Relaxed crystal structures

Sr2ScMoO6 (P-1), relaxed in r2SCAN+U:
{"group": "P-1", "cell": {"a": 5.638, "b": 5.645, "c": 5.657, "alpha": 119.3, "beta": 118.97, "gamma": 91.3}, "sites": [["Sr", "2i", 0.2429, 0.7511, 0.4929], ["Sc", "1a", 0, 0, 0], ["Mo", "1e", 0.5, 0.5, 0], ["O", "2i", 0.2148, 0.7057, 0.9984], ["O", "2i", 0.2264, 0.2237, 0.509], ["O", "2i", 0.3257, 0.2521, 0.0519]]}

Sr2TaMoO6 (P21/c), relaxed in r2SCAN+U:
{"group": "P2_1/n", "cell": {"a": 5.705, "b": 5.709, "c": 8.066, "beta": 90.08}, "sites": [["Sr", "4e", 0.9963, 0.5238, 0.2497], ["Mo", "2a", 0, 0, 0], ["Ta", "2d", 0, 0, 0.5], ["O", "4e", 0.0594, 0.9887, 0.2579], ["O", "4e", 0.71, 0.7738, 0.0318], ["O", "4e", 0.7728, 0.2887, 0.0302]]}

KBaWMoO6 (F-43m), relaxed in r2SCAN+U:
{"group": "F-43m", "cell": {"a": 8.085}, "sites": [["K", "4c", 0.25, 0.25, 0.25], ["Ba", "4d", 0.75, 0.75, 0.75], ["Mo", "4a", 0, 0, 0], ["W", "4b", 0.5, 0.5, 0.5], ["O", "24f", 0.2615, 0, 0]]}

K2MoTcO6 (Fm-3m), relaxed in r2SCAN+U:
{"group": "Fm-3m", "cell": {"a": 7.822}, "sites": [["K", "8c", 0.25, 0.25, 0.25], ["Tc", "4a", 0, 0, 0], ["Mo", "4b", 0.5, 0.5, 0.5], ["O", "24e", 0.2531, 0, 0]]}

KBaMo2O6 (F-43m), relaxed in r2SCAN+U:
{"group": "F-43m", "cell": {"a": 8.053}, "sites": [["K", "4c", 0.25, 0.25, 0.25], ["Ba", "4d", 0.75, 0.75, 0.75], ["Mo", "4a", 0, 0, 0], ["Mo", "4b", 0.5, 0.5, 0.5], ["O", "24f", 0.26, 0, 0]]}

KBaMo2O6 (I-4m2), relaxed in r2SCAN+U:
{"group": "I-4m2", "cell": {"a": 5.682, "c": 8.031}, "sites": [["K", "2a", 0, 0, 0], ["Ba", "2b", 0, 0, 0.5], ["Mo", "2c", 0, 0.5, 0.25], ["Mo", "2d", 0, 0.5, 0.75], ["O", "4f", 0, 0.5, 0.0112], ["O", "8h", 0.2508, 0.7508, 0.25]]}

KBaMo2O6 (F-43m), relaxed in PBE+U:
{"group": "F-43m", "cell": {"a": 8.125}, "sites": [["K", "4c", 0.25, 0.25, 0.25], ["Ba", "4d", 0.75, 0.75, 0.75], ["Mo", "4a", 0, 0, 0], ["Mo", "4b", 0.5, 0.5, 0.5], ["O", "24f", 0.2609, 0, 0]]}

KSrMo2O6 (F-43m), relaxed in r2SCAN+U:
{"group": "F-43m", "cell": {"a": 7.972}, "sites": [["K", "4c", 0.25, 0.25, 0.25], ["Sr", "4d", 0.75, 0.75, 0.75], ["Mo", "4a", 0, 0, 0], ["Mo", "4b", 0.5, 0.5, 0.5], ["O", "24f", 0.2587, 0, 0]]}

KSrMo2O6 (I-4m2), relaxed in r2SCAN+U:
{"group": "I-4m2", "cell": {"a": 5.629, "c": 7.95}, "sites": [["K", "2a", 0, 0, 0], ["Sr", "2b", 0, 0, 0.5], ["Mo", "2c", 0, 0.5, 0.25], ["Mo", "2d", 0, 0.5, 0.75], ["O", "4f", 0, 0.5, 0.0096], ["O", "8h", 0.2508, 0.7508, 0.25]]}

Ba2YMoO6 (Immm), relaxed in r2SCAN+U:
{"group": "Immm", "cell": {"a": 5.897, "b": 5.962, "c": 8.466}, "sites": [["Ba", "4i", 0, 0, 0.2499], ["Y", "2b", 0, 0.5, 0.5], ["Mo", "2d", 0.5, 0, 0.5], ["O", "4j", 0.5, 0, 0.2627], ["O", "8n", 0.2314, 0.2639, 0]]}

Ba2YMoO6 (I4/mmm), relaxed in r2SCAN+U:
{"group": "I4/mmm", "cell": {"a": 5.992, "c": 8.303}, "sites": [["Ba", "4d", 0, 0.5, 0.25], ["Mo", "2a", 0, 0, 0], ["Y", "2b", 0, 0, 0.5], ["O", "4e", 0, 0, 0.2298], ["O", "8h", 0.2377, 0.2377, 0]]}

KSrWMoO6 (F-43m), relaxed in r2SCAN+U:
{"group": "F-43m", "cell": {"a": 8.008}, "sites": [["K", "4c", 0.25, 0.25, 0.25], ["Sr", "4d", 0.75, 0.75, 0.75], ["Mo", "4a", 0, 0, 0], ["W", "4b", 0.5, 0.5, 0.5], ["O", "24f", 0.2604, 0, 0]]}
